Relaxed surfaces of Pd13Te3 (Fd-3m)

Miller indices refer to the conventional cell with roughly a = 12.7 Å. A slab's termination, or an adsorbate's site, needn't be the most stable one. Unless it was free, the lattice is the bulk crystal's, which may come from another functional.

A (110) slab (52 Pd and 12 Te atoms), relaxed in RPBE with the first 32 atoms held:
64
Lattice="9.1971 0 0 0 13.0067 0 0 0 21.3754" pbc="T T F"
Pd 6.898 0.14 9.242
Pd 2.299 12.867 9.242
Pd 0.119 4.878 9.32
Pd 4.479 4.878 9.32
Pd 4.718 8.129 9.32
Pd 9.078 8.129 9.32
Te 2.299 3.252 9.439
Pd 6.898 3.252 9.439
Pd 2.299 9.755 9.439
Te 6.898 9.755 9.439
Pd 0.119 1.626 9.558
Pd 4.479 1.626 9.558
Pd 6.898 6.364 9.637
Pd 2.299 6.643 9.637
Pd 4.718 11.381 9.558
Pd 9.078 11.381 9.558
Te 0 0 11.739
Te 4.599 0 11.739
Pd 6.898 1.457 11.739
Pd 2.299 1.626 11.739
Pd 4.796 3.391 11.739
Pd 9 3.391 11.739
Pd 2.299 4.709 11.739
Te 6.898 4.878 11.739
Pd 0 6.503 11.739
Pd 4.599 6.503 11.739
Te 2.299 8.129 11.739
Pd 6.898 8.298 11.739
Pd 0.198 9.615 11.739
Pd 4.401 9.615 11.739
Pd 6.898 11.381 11.739
Pd 2.299 11.549 11.739
Te 6.898 1.507 7.024
Te 2.299 11.499 7.024
Te 0 6.503 7.145
Te 4.599 6.503 7.145
Pd 0 0 7.212
Pd 4.599 0 7.212
Pd 4.823 3.109 7.197
Pd 8.973 3.109 7.197
Pd 6.898 5.055 7.205
Pd 2.299 7.951 7.205
Pd 0.225 9.898 7.197
Pd 4.374 9.898 7.197
Pd 2.299 1.83 7.274
Pd 2.299 4.87 7.274
Pd 6.898 8.137 7.274
Pd 6.898 11.177 7.274
Pd 0.134 1.614 13.866
Pd 4.464 1.614 13.866
Pd 6.898 3.3 13.907
Pd 6.898 6.295 13.872
Pd 2.299 6.711 13.872
Pd 2.299 9.707 13.907
Pd 4.733 11.393 13.866
Pd 9.063 11.393 13.866
Te 2.299 3.333 14.122
Pd 0.156 4.904 14.056
Pd 4.443 4.904 14.056
Pd 4.754 8.103 14.056
Pd 9.041 8.103 14.056
Te 6.898 9.674 14.122
Pd 6.898 0.242 14.152
Pd 2.299 12.765 14.152

A (110) slab (52 Pd and 12 Te atoms), relaxed in RPBE with the first 32 atoms held:
64
Lattice="9.1971 0 0 0 13.0067 0 0 0 21.3754" pbc="T T F"
Te 6.898 1.507 5.774
Te 2.299 11.499 5.774
Pd 4.823 3.109 5.947
Pd 8.973 3.109 5.947
Te 0 6.503 5.895
Te 4.599 6.503 5.895
Pd 0.225 9.898 5.947
Pd 4.374 9.898 5.947
Pd 0 0 5.962
Pd 4.599 0 5.962
Pd 2.299 1.83 6.024
Pd 2.299 4.87 6.024
Pd 6.898 5.055 5.955
Pd 2.299 7.951 5.955
Pd 6.898 8.137 6.024
Pd 6.898 11.177 6.024
Pd 6.898 0.14 7.992
Pd 2.299 12.867 7.992
Pd 0.119 4.878 8.07
Pd 4.479 4.878 8.07
Pd 4.718 8.129 8.07
Pd 9.078 8.129 8.07
Te 2.299 3.252 8.189
Pd 6.898 3.252 8.189
Pd 2.299 9.755 8.189
Te 6.898 9.755 8.189
Pd 0.119 1.626 8.308
Pd 4.479 1.626 8.308
Pd 4.718 11.381 8.308
Pd 9.078 11.381 8.308
Pd 6.898 6.364 8.387
Pd 2.299 6.643 8.387
Pd 6.898 1.466 10.404
Pd 4.782 3.385 10.437
Pd 9.013 3.385 10.437
Pd 0 6.503 10.422
Pd 4.599 6.503 10.422
Pd 0.184 9.621 10.437
Pd 4.415 9.621 10.437
Pd 2.299 11.541 10.404
Te 0 0 10.522
Te 4.599 0 10.522
Pd 2.299 1.667 10.512
Te 6.898 4.86 10.481
Te 2.299 8.146 10.481
Pd 6.898 11.34 10.512
Pd 2.299 4.682 10.582
Pd 6.898 8.324 10.582
Pd 0.141 1.655 12.611
Pd 4.458 1.655 12.611
Pd 6.898 3.282 12.627
Pd 6.898 6.273 12.617
Pd 2.299 6.734 12.617
Pd 2.299 9.725 12.627
Pd 4.739 11.352 12.611
Pd 9.056 11.352 12.611
Pd 6.898 0.258 12.838
Pd 0.156 4.907 12.765
Pd 4.443 4.907 12.765
Pd 4.755 8.1 12.765
Pd 9.041 8.1 12.765
Pd 2.299 12.749 12.838
Te 2.299 3.335 12.945
Te 6.898 9.671 12.945

A (110) slab (52 Pd and 12 Te atoms), relaxed in RPBE with the first 32 atoms held:
64
Lattice="9.1971 0 0 0 13.0067 0 0 0 21.3754" pbc="T T F"
Pd 6.898 0.242 5.973
Te 2.299 3.333 6.003
Te 6.898 9.674 6.003
Pd 2.299 12.765 5.973
Pd 0.156 4.904 6.069
Pd 4.443 4.904 6.069
Pd 4.754 8.103 6.069
Pd 9.041 8.103 6.069
Pd 6.898 3.3 6.218
Pd 2.299 9.707 6.218
Pd 0.134 1.614 6.259
Pd 4.464 1.614 6.259
Pd 6.898 6.295 6.254
Pd 2.299 6.711 6.254
Pd 4.733 11.393 6.259
Pd 9.063 11.393 6.259
Te 0 0 8.387
Te 4.599 0 8.387
Pd 6.898 1.457 8.387
Pd 2.299 1.626 8.387
Pd 4.796 3.391 8.387
Pd 9 3.391 8.387
Pd 2.299 4.709 8.387
Te 6.898 4.878 8.387
Pd 0 6.503 8.387
Pd 4.599 6.503 8.387
Te 2.299 8.129 8.387
Pd 6.898 8.298 8.387
Pd 0.198 9.615 8.387
Pd 4.401 9.615 8.387
Pd 6.898 11.381 8.387
Pd 2.299 11.549 8.387
Pd 6.898 6.443 10.424
Pd 2.299 6.564 10.424
Pd 0.194 1.601 10.526
Pd 4.405 1.601 10.526
Pd 4.792 11.406 10.526
Pd 9.004 11.406 10.526
Pd 6.898 3.247 10.586
Te 2.299 3.309 10.63
Te 6.898 9.697 10.63
Pd 2.299 9.76 10.586
Pd 0.04 4.876 10.89
Pd 4.559 4.876 10.89
Pd 4.638 8.131 10.89
Pd 9.158 8.131 10.89
Pd 6.898 0.376 11.067
Pd 2.299 12.631 11.067
Pd 2.299 1.858 12.799
Pd 2.299 4.914 12.803
Pd 6.898 5.071 12.826
Pd 2.299 7.935 12.826
Pd 6.898 8.092 12.803
Pd 6.898 11.148 12.799
Pd 0 0 12.894
Pd 4.599 0 12.894
Pd 5.065 2.92 12.866
Pd 8.731 2.92 12.866
Pd 0.466 10.087 12.866
Pd 4.132 10.087 12.866
Te 0 6.503 13.037
Te 4.599 6.503 13.037
Te 6.898 1.161 13.603
Te 2.299 11.846 13.603

A (110) slab with H added as an adsorbate (1 H, 52 Pd and 12 Te atoms), relaxed in RPBE with the first 32 atoms held:
65
Lattice="9.1971 0 0 0 13.0067 0 0 0 21.3754" pbc="T T F"
Te 6.898 1.507 5.774
Te 2.299 11.499 5.774
Pd 4.823 3.109 5.947
Pd 8.973 3.109 5.947
Te 0 6.503 5.895
Te 4.599 6.503 5.895
Pd 0.225 9.898 5.947
Pd 4.374 9.898 5.947
Pd 0 0 5.962
Pd 4.599 0 5.962
Pd 2.299 1.83 6.024
Pd 2.299 4.87 6.024
Pd 6.898 5.055 5.955
Pd 2.299 7.951 5.955
Pd 6.898 8.137 6.024
Pd 6.898 11.177 6.024
Pd 6.898 0.14 7.992
Pd 2.299 12.867 7.992
Pd 0.119 4.878 8.07
Pd 4.479 4.878 8.07
Pd 4.718 8.129 8.07
Pd 9.078 8.129 8.07
Te 2.299 3.252 8.189
Pd 6.898 3.252 8.189
Pd 2.299 9.755 8.189
Te 6.898 9.755 8.189
Pd 0.119 1.626 8.308
Pd 4.479 1.626 8.308
Pd 4.718 11.381 8.308
Pd 9.078 11.381 8.308
Pd 6.898 6.364 8.387
Pd 2.299 6.643 8.387
Pd 6.863 1.47 10.399
Pd 4.754 3.389 10.444
Pd 8.99 3.385 10.424
Pd 4.577 6.5 10.415
Pd 9.178 6.502 10.429
Pd 0.171 9.613 10.435
Pd 2.267 11.554 10.408
Te 9.167 0.024 10.524
Pd 2.292 1.667 10.531
Te 6.875 4.858 10.475
Te 2.285 8.142 10.472
Pd 4.39 9.635 10.453
Pd 6.912 11.338 10.529
Te 4.575 13.002 10.51
Pd 2.272 4.677 10.585
Pd 6.873 8.327 10.574
Pd 4.432 1.635 12.609
Pd 0.13 1.689 12.609
Pd 6.872 3.29 12.625
Pd 6.885 6.268 12.61
Pd 2.263 6.735 12.608
Pd 8.996 11.319 12.639
Pd 4.772 11.382 12.618
Pd 2.312 9.727 12.68
Pd 6.901 0.29 12.842
Pd 0.135 4.886 12.762
Pd 4.423 4.928 12.765
Pd 4.719 8.064 12.762
Pd 9.017 8.093 12.762
Pd 2.285 12.754 12.882
Te 2.299 3.343 12.963
Te 6.85 9.628 12.959
H 1.504 11.248 13.37

A (110) slab with H added as an adsorbate (1 H, 52 Pd and 12 Te atoms), relaxed in RPBE with the first 32 atoms held:
65
Lattice="9.1971 0 0 0 13.0067 0 0 0 21.3754" pbc="T T F"
Te 6.898 1.507 5.774
Te 2.299 11.499 5.774
Pd 4.823 3.109 5.947
Pd 8.973 3.109 5.947
Te 0 6.503 5.895
Te 4.599 6.503 5.895
Pd 0.225 9.898 5.947
Pd 4.374 9.898 5.947
Pd 0 0 5.962
Pd 4.599 0 5.962
Pd 2.299 1.83 6.024
Pd 2.299 4.87 6.024
Pd 6.898 5.055 5.955
Pd 2.299 7.951 5.955
Pd 6.898 8.137 6.024
Pd 6.898 11.177 6.024
Pd 6.898 0.14 7.992
Pd 2.299 12.867 7.992
Pd 0.119 4.878 8.07
Pd 4.479 4.878 8.07
Pd 4.718 8.129 8.07
Pd 9.078 8.129 8.07
Te 2.299 3.252 8.189
Pd 6.898 3.252 8.189
Pd 2.299 9.755 8.189
Te 6.898 9.755 8.189
Pd 0.119 1.626 8.308
Pd 4.479 1.626 8.308
Pd 4.718 11.381 8.308
Pd 9.078 11.381 8.308
Pd 6.898 6.364 8.387
Pd 2.299 6.643 8.387
Pd 6.896 1.453 10.396
Pd 8.999 3.394 10.414
Pd 4.604 6.514 10.389
Pd 0.192 9.619 10.416
Pd 2.301 11.539 10.394
Pd 2.283 1.672 10.525
Pd 4.772 3.364 10.492
Te 6.876 4.864 10.471
Pd 0.006 6.499 10.466
Te 2.301 8.139 10.485
Pd 4.422 9.62 10.457
Pd 6.895 11.335 10.51
Te 4.6 13 10.476
Te 0.001 0.001 10.604
Pd 2.297 4.687 10.572
Pd 6.91 8.324 10.578
Pd 4.453 1.519 12.635
Pd 6.961 6.287 12.601
Pd 2.237 6.718 12.619
Pd 2.314 9.722 12.623
Pd 9.037 11.267 12.63
Pd 4.732 11.418 12.618
Pd 0.182 1.777 12.687
Pd 6.826 3.238 12.656
Pd 6.954 0.224 12.83
Pd 0.151 4.785 12.812
Pd 4.476 5.027 12.763
Pd 4.743 8.036 12.763
Pd 9.041 8.17 12.775
Pd 2.223 12.733 12.834
Te 2.449 3.353 12.928
Te 6.832 9.663 12.947
H 8.448 3.28 13.374

A (110) slab with O added as an adsorbate (1 O, 52 Pd and 12 Te atoms), relaxed in RPBE with the first 32 atoms held:
65
Lattice="9.1971 0 0 0 13.0067 0 0 0 21.3754" pbc="T T F"
Te 6.898 1.507 5.774
Te 2.299 11.499 5.774
Pd 4.823 3.109 5.947
Pd 8.973 3.109 5.947
Te 0 6.503 5.895
Te 4.599 6.503 5.895
Pd 0.225 9.898 5.947
Pd 4.374 9.898 5.947
Pd 0 0 5.962
Pd 4.599 0 5.962
Pd 2.299 1.83 6.024
Pd 2.299 4.87 6.024
Pd 6.898 5.055 5.955
Pd 2.299 7.951 5.955
Pd 6.898 8.137 6.024
Pd 6.898 11.177 6.024
Pd 6.898 0.14 7.992
Pd 2.299 12.867 7.992
Pd 0.119 4.878 8.07
Pd 4.479 4.878 8.07
Pd 4.718 8.129 8.07
Pd 9.078 8.129 8.07
Te 2.299 3.252 8.189
Pd 6.898 3.252 8.189
Pd 2.299 9.755 8.189
Te 6.898 9.755 8.189
Pd 0.119 1.626 8.308
Pd 4.479 1.626 8.308
Pd 4.718 11.381 8.308
Pd 9.078 11.381 8.308
Pd 6.898 6.364 8.387
Pd 2.299 6.643 8.387
Pd 6.868 1.463 10.414
Pd 4.747 3.378 10.447
Pd 8.973 3.388 10.415
Pd 4.558 6.497 10.414
Pd 9.173 6.496 10.416
Pd 2.286 11.566 10.416
Te 4.584 0.014 10.489
Te 9.173 0.015 10.488
Te 6.86 4.86 10.474
Te 2.281 8.151 10.478
Pd 6.87 8.316 10.55
Pd 0.169 9.635 10.464
Pd 4.391 9.632 10.455
Pd 2.285 1.655 10.579
Pd 2.262 4.664 10.575
Pd 6.944 11.335 10.632
Pd 4.394 1.636 12.618
Pd 0.076 1.681 12.583
Pd 6.835 3.296 12.632
Pd 6.842 6.269 12.609
Pd 2.225 6.701 12.59
Pd 4.707 11.409 12.589
Pd 2.241 9.681 12.712
Pd 8.949 11.37 12.721
Pd 0.095 4.879 12.755
Pd 4.392 4.919 12.76
Pd 4.684 8.055 12.763
Pd 8.97 8.056 12.752
Pd 6.848 0.315 12.88
Te 6.814 9.626 12.93
Pd 2.236 12.819 12.918
Te 2.26 3.34 12.963
O 1.496 11.219 13.85

A (110) slab with O added as an adsorbate (1 O, 52 Pd and 12 Te atoms), relaxed in RPBE with the first 32 atoms held:
65
Lattice="9.1971 0 0 0 13.0067 0 0 0 21.3754" pbc="T T F"
Te 6.898 1.507 5.774
Te 2.299 11.499 5.774
Pd 4.823 3.109 5.947
Pd 8.973 3.109 5.947
Te 0 6.503 5.895
Te 4.599 6.503 5.895
Pd 0.225 9.898 5.947
Pd 4.374 9.898 5.947
Pd 0 0 5.962
Pd 4.599 0 5.962
Pd 2.299 1.83 6.024
Pd 2.299 4.87 6.024
Pd 6.898 5.055 5.955
Pd 2.299 7.951 5.955
Pd 6.898 8.137 6.024
Pd 6.898 11.177 6.024
Pd 6.898 0.14 7.992
Pd 2.299 12.867 7.992
Pd 0.119 4.878 8.07
Pd 4.479 4.878 8.07
Pd 4.718 8.129 8.07
Pd 9.078 8.129 8.07
Te 2.299 3.252 8.189
Pd 6.898 3.252 8.189
Pd 2.299 9.755 8.189
Te 6.898 9.755 8.189
Pd 0.119 1.626 8.308
Pd 4.479 1.626 8.308
Pd 4.718 11.381 8.308
Pd 9.078 11.381 8.308
Pd 6.898 6.364 8.387
Pd 2.299 6.643 8.387
Pd 6.898 1.445 10.42
Pd 4.603 6.501 10.417
Pd 9.193 6.501 10.417
Pd 0.186 9.618 10.424
Pd 4.412 9.618 10.424
Pd 2.299 11.544 10.409
Pd 4.778 3.373 10.454
Pd 9.018 3.373 10.454
Te 6.898 4.846 10.453
Te 2.299 8.145 10.476
Te 0.012 12.997 10.504
Te 4.587 12.997 10.504
Pd 2.299 1.673 10.622
Pd 2.299 4.684 10.563
Pd 6.898 8.34 10.575
Pd 6.898 11.347 10.571
Pd 0.113 1.617 12.643
Pd 4.486 1.617 12.643
Pd 6.898 6.29 12.577
Pd 2.299 6.735 12.608
Pd 2.299 9.717 12.63
Pd 4.733 11.324 12.599
Pd 9.062 11.324 12.599
Pd 6.898 3.373 12.708
Pd 4.75 8.104 12.75
Pd 9.046 8.104 12.75
Pd 0.165 4.931 12.763
Pd 4.434 4.931 12.763
Pd 6.898 0.111 12.885
Te 2.299 3.339 12.927
Pd 2.299 12.702 12.867
Te 6.898 9.655 12.97
O 6.898 1.77 13.909
